Relaxed surfaces of Tb3Cu4Si4 (Immm)

Miller indices refer to the conventional cell with roughly a = 4.1 Å, b = 6.5 Å, c = 13.7 Å. A slab's termination, or an adsorbate's site, needn't be the most stable one. Unless it was free, the lattice is the bulk crystal's, which may come from another functional.

A (121) slab (12 Cu, 12 Si and 9 Tb atoms), relaxed in RPBE:
33
Lattice="7.9749 0 0 -3.0218 9.4646 0 0 0 21.9594" pbc="T T F"
Si 1.406 2.609 8.033
Cu 1.731 8.477 7.968
Si 5.32 1.3 8.162
Tb 0.717 5.461 8.22
Tb 7.917 0.012 8.449
Cu -0.919 2.923 8.395
Cu 5.8 6.376 8.53
Cu 2.993 0.929 8.62
Tb 3.996 3.851 8.581
Si 3.404 6.837 8.56
Si -0.494 8.028 9.025
Si 6.479 4.532 10.132
Cu 5.841 2.094 10.483
Si 2.58 5.695 10.562
Tb 1.965 8.677 10.723
Cu 2.022 0.07 10.944
Tb 1.101 3.134 10.98
Cu 0.179 6.197 11.016
Tb 5.189 7.055 11.237
Si 7.596 0.572 11.397
Cu 4.336 4.173 11.477
Si 3.698 1.735 11.828
Si -0.326 7.704 12.934
Cu -0.792 5.338 13.34
Tb 6.18 2.417 13.379
Si 3.75 8.895 13.399
Cu 1.354 9.356 13.429
Tb 2.259 6.256 13.51
Cu 3.12 3.344 13.564
Tb 1.485 0.807 13.739
Si 4.857 4.967 13.798
Si 0.795 3.659 13.926
Cu 5.423 7.255 13.991

A (121) slab with H added as an adsorbate (12 Cu, 1 H, 12 Si and 9 Tb atoms), relaxed in RPBE with the first 17 atoms held:
34
Lattice="7.9749 0 0 -3.0218 9.4646 0 0 0 21.9594" pbc="T T F"
Cu 1.731 8.477 6.718
Si 1.406 2.609 6.783
Si 5.32 1.3 6.912
Tb 0.717 5.461 6.97
Cu -0.919 2.923 7.145
Tb 7.917 0.012 7.199
Tb 3.996 3.851 7.331
Cu 5.8 6.376 7.28
Si 3.404 6.837 7.31
Cu 2.993 0.929 7.37
Si -0.494 8.028 7.775
Si 6.479 4.532 8.882
Cu 5.841 2.094 9.233
Si 2.58 5.695 9.312
Tb 1.965 8.677 9.473
Tb 1.101 3.134 9.73
Cu 0.179 6.197 9.766
Cu 2.026 0.068 9.696
Tb 5.187 7.051 9.993
Si 7.596 0.572 10.145
Cu 4.323 4.173 10.237
Si 3.696 1.733 10.574
Si -0.332 7.695 11.693
Tb 6.164 2.41 12.116
Cu -0.806 5.343 12.102
Si 3.741 8.914 12.158
Cu 1.339 9.354 12.184
Cu 3.132 3.323 12.332
Tb 2.293 6.293 12.251
Tb 1.48 0.793 12.475
Si 0.801 3.699 12.628
Si 4.85 4.958 12.577
Cu 5.402 7.259 12.745
H 0.204 2.578 13.624

A (121) slab with H added as an adsorbate (12 Cu, 1 H, 12 Si and 9 Tb atoms), relaxed in RPBE with the first 17 atoms held:
34
Lattice="7.9749 0 0 -3.0218 9.4646 0 0 0 21.9594" pbc="T T F"
Cu 1.731 8.477 6.718
Si 1.406 2.609 6.783
Si 5.32 1.3 6.912
Tb 0.717 5.461 6.97
Cu -0.919 2.923 7.145
Tb 7.917 0.012 7.199
Tb 3.996 3.851 7.331
Cu 5.8 6.376 7.28
Si 3.404 6.837 7.31
Cu 2.993 0.929 7.37
Si -0.494 8.028 7.775
Si 6.479 4.532 8.882
Cu 5.841 2.094 9.233
Si 2.58 5.695 9.312
Tb 1.965 8.677 9.473
Tb 1.101 3.134 9.73
Cu 0.179 6.197 9.766
Cu 2.014 0.025 9.702
Tb 5.148 7.056 9.976
Si 7.586 0.57 10.183
Cu 4.389 4.169 10.244
Si 3.678 1.664 10.575
Cu -0.998 5.136 11.706
Si -0.401 7.632 11.656
Tb 6.08 2.304 12.175
Cu 3.053 3.269 12.221
Si 3.714 8.834 12.157
Cu 1.301 9.235 12.182
Tb 2.202 6.18 12.268
Tb 1.464 0.703 12.503
Si 4.777 4.864 12.636
Si 0.708 3.641 12.706
Cu 5.36 7.146 12.73
H 0.934 4.705 13.827

A (121) slab with H added as an adsorbate (12 Cu, 1 H, 12 Si and 9 Tb atoms), relaxed in RPBE with the first 17 atoms held:
34
Lattice="7.9749 0 0 -3.0218 9.4646 0 0 0 21.9594" pbc="T T F"
Cu 1.731 8.477 6.718
Si 1.406 2.609 6.783
Si 5.32 1.3 6.912
Tb 0.717 5.461 6.97
Cu -0.919 2.923 7.145
Tb 7.917 0.012 7.199
Tb 3.996 3.851 7.331
Cu 5.8 6.376 7.28
Si 3.404 6.837 7.31
Cu 2.993 0.929 7.37
Si -0.494 8.028 7.775
Si 6.479 4.532 8.882
Cu 5.841 2.094 9.233
Si 2.58 5.695 9.312
Tb 1.965 8.677 9.473
Tb 1.101 3.134 9.73
Cu 0.179 6.197 9.766
Cu 2.02 0.009 9.719
Tb 5.176 7.045 9.984
Si 7.599 0.562 10.141
Si 3.659 1.795 10.118
Cu 4.278 4.156 10.244
Si -0.344 7.689 11.682
Cu -0.788 5.29 12.046
Tb 6.116 2.364 12.122
Si 3.71 8.878 12.12
Tb 2.252 6.2 12.233
Cu 1.3 9.358 12.273
Cu 3.151 3.21 12.363
Tb 1.458 0.764 12.495
Si 4.853 4.934 12.52
Si 0.781 3.591 12.657
Cu 5.386 7.228 12.733
H 3.784 1.489 12.918

A (121) slab with CH3 added as an adsorbate (1 C, 12 Cu, 3 H, 12 Si and 9 Tb atoms), relaxed in RPBE with the first 17 atoms held:
37
Lattice="7.9749 0 0 -3.0218 9.4646 0 0 0 21.9594" pbc="T T F"
Cu 1.731 8.477 6.718
Si 1.406 2.609 6.783
Si 5.32 1.3 6.912
Tb 0.717 5.461 6.97
Cu -0.919 2.923 7.145
Tb 7.917 0.012 7.199
Tb 3.996 3.851 7.331
Cu 5.8 6.376 7.28
Si 3.404 6.837 7.31
Cu 2.993 0.929 7.37
Si -0.494 8.028 7.775
Si 6.479 4.532 8.882
Cu 5.841 2.094 9.233
Si 2.58 5.695 9.312
Tb 1.965 8.677 9.473
Tb 1.101 3.134 9.73
Cu 0.179 6.197 9.766
Cu 2.022 0.078 9.68
Tb 5.189 7.057 9.983
Si 7.594 0.563 10.129
Cu 4.342 4.184 10.233
Si 3.694 1.731 10.57
Si -0.329 7.682 11.686
Tb 6.144 2.398 12.075
Cu -0.799 5.326 12.061
Si 3.751 8.907 12.145
Tb 2.299 6.283 12.23
Cu 1.348 9.335 12.182
Cu 3.124 3.343 12.296
Tb 1.503 0.77 12.458
Si 4.861 4.944 12.599
Si 0.787 3.661 12.693
Cu 5.408 7.246 12.738
C 0.322 2.878 14.475
H -0.76 2.755 14.667
H 0.804 1.92 14.762
H 0.672 3.597 15.229

A (121) slab with CH3 added as an adsorbate (1 C, 12 Cu, 3 H, 12 Si and 9 Tb atoms), relaxed in RPBE with the first 17 atoms held:
37
Lattice="7.9749 0 0 -3.0218 9.4646 0 0 0 21.9594" pbc="T T F"
Cu 1.731 8.477 6.718
Si 1.406 2.609 6.783
Si 5.32 1.3 6.912
Tb 0.717 5.461 6.97
Cu -0.919 2.923 7.145
Tb 7.917 0.012 7.199
Tb 3.996 3.851 7.331
Cu 5.8 6.376 7.28
Si 3.404 6.837 7.31
Cu 2.993 0.929 7.37
Si -0.494 8.028 7.775
Si 6.479 4.532 8.882
Cu 5.841 2.094 9.233
Si 2.58 5.695 9.312
Tb 1.965 8.677 9.473
Tb 1.101 3.134 9.73
Cu 0.179 6.197 9.766
Cu 2.015 0.034 9.69
Tb 5.158 7.056 9.971
Si 7.586 0.563 10.158
Cu 4.388 4.172 10.24
Si 3.679 1.675 10.572
Si -0.389 7.629 11.662
Cu -0.956 5.156 11.753
Tb 6.089 2.311 12.14
Si 3.724 8.838 12.141
Cu 3.048 3.296 12.215
Tb 2.225 6.213 12.247
Cu 1.311 9.248 12.181
Tb 1.471 0.7 12.471
Si 4.791 4.87 12.629
Cu 5.368 7.154 12.726
Si 0.723 3.658 12.772
C 0.817 4.498 14.564
H 1.239 5.528 14.6
H -0.193 4.593 14.983
H 1.444 3.896 15.235
